Relaxed structures: Fm-3m PtSn2(111) on Cmce Ga(100)

2 cells of PtSn2(111) on 1 of Ga(100), with [10-1] along [001]; the film is strained by −1.8% and −4.3% in the plane and +4.4% along its normal. The learned potential PET-MAD placed the film on the substrate, for up to three pairs of terminations. DFT then relaxed up to 6 Å on each side of the interface, with the rest of the substrate held and the rest of the film rigid, and the same atoms of each slab alone.

The interface (24 Ga, 8 Pt and 16 Sn atoms), relaxed in r2SCAN+rVV10:
48
Lattice="4.4828 0 0 0 7.5639 0 0 0 40.32" pbc="T T F"
Ga 2.021 1.249 6.547
Ga 4.263 2.523 6.542
Ga 0.223 5.031 6.548
Ga 2.462 6.302 6.548
Ga 0.451 1.16 8.798
Ga 2.692 2.622 8.794
Ga 1.794 4.936 8.804
Ga 4.038 6.408 8.794
Ga 1.864 1.179 11.016
Ga 4.105 2.603 11.016
Ga 0.377 4.961 11.016
Ga 2.619 6.385 11.016
Ga 0.401 1.214 13.214
Ga 2.624 2.617 13.241
Ga 1.878 4.976 13.192
Ga 4.105 6.432 13.239
Ga 4.067 2.65 15.437
Ga 0.396 4.967 15.35
Ga 1.885 1.194 15.47
Ga 2.663 6.391 15.466
Ga 0.133 1.199 17.466
Ga 1.84 4.952 17.591
Ga 4.192 6.319 17.699
Ga 2.606 2.684 18.322
Sn 0.606 1.787 20.079
Sn 2.866 5.745 20.115
Pt 2.888 3.13 21.124
Pt 0.631 6.911 21.321
Sn 0.636 4.332 22.112
Sn 2.867 0.597 22.209
Sn 2.877 3.192 23.954
Sn 0.639 6.947 24.031
Pt 2.881 0.671 25.085
Pt 0.632 4.432 25.063
Sn 0.638 1.906 26.057
Sn 2.879 5.688 26.057
Sn 2.879 0.675 27.903
Sn 0.637 4.457 27.903
Pt 0.638 1.921 28.927
Pt 2.879 5.703 28.927
Sn 2.879 3.168 29.93
Sn 0.638 6.95 29.93
Sn 0.637 1.945 31.808
Sn 2.878 5.727 31.808
Pt 2.876 3.18 32.678
Pt 0.635 6.962 32.678
Sn 2.877 0.645 33.829
Sn 0.635 4.427 33.829

The slab of Cmce Ga(100) alone (24 Ga atoms), relaxed in r2SCAN+rVV10:
24
Lattice="4.4828 0 0 0 7.5639 0 0 0 25.6" pbc="T T F"
Ga 2.021 1.249 7.241
Ga 4.263 2.523 7.235
Ga 0.223 5.031 7.242
Ga 2.462 6.302 7.241
Ga 0.451 1.16 9.492
Ga 2.692 2.622 9.488
Ga 1.794 4.936 9.498
Ga 4.038 6.408 9.488
Ga 1.864 1.179 11.71
Ga 4.105 2.603 11.71
Ga 0.377 4.961 11.71
Ga 2.619 6.385 11.71
Ga 0.364 1.183 13.931
Ga 2.605 2.597 13.931
Ga 1.877 4.965 13.933
Ga 4.118 6.379 13.932
Ga 1.756 1.155 16.179
Ga 3.997 2.622 16.177
Ga 0.485 4.939 16.18
Ga 2.726 6.403 16.18
Ga 0.215 1.252 18.477
Ga 2.458 2.527 18.477
Ga 2.018 5.036 18.48
Ga 4.259 6.307 18.479

The strained slab of Fm-3m PtSn2(111) alone (8 Pt and 16 Sn atoms), relaxed in r2SCAN+rVV10:
24
Lattice="4.4828 0 0 0 7.5639 0 0 0 26.88" pbc="T T F"
Sn 0.664 1.906 6.604
Sn 2.906 5.688 6.604
Pt 2.906 3.09 7.772
Pt 0.664 6.872 7.773
Sn 2.906 0.536 8.629
Sn 0.664 4.318 8.629
Sn 2.906 3.143 10.495
Sn 0.664 6.925 10.495
Pt 2.906 0.61 11.507
Pt 0.664 4.392 11.507
Sn 0.664 1.851 12.515
Sn 2.906 5.633 12.515
Sn 2.905 0.62 14.361
Sn 0.664 4.402 14.361
Pt 0.665 1.866 15.385
Pt 2.906 5.648 15.385
Sn 2.906 3.113 16.389
Sn 0.665 6.895 16.389
Sn 0.663 1.89 18.266
Sn 2.905 5.672 18.266
Pt 2.903 3.125 19.136
Pt 0.662 6.907 19.136
Sn 2.903 0.59 20.288
Sn 0.662 4.372 20.288
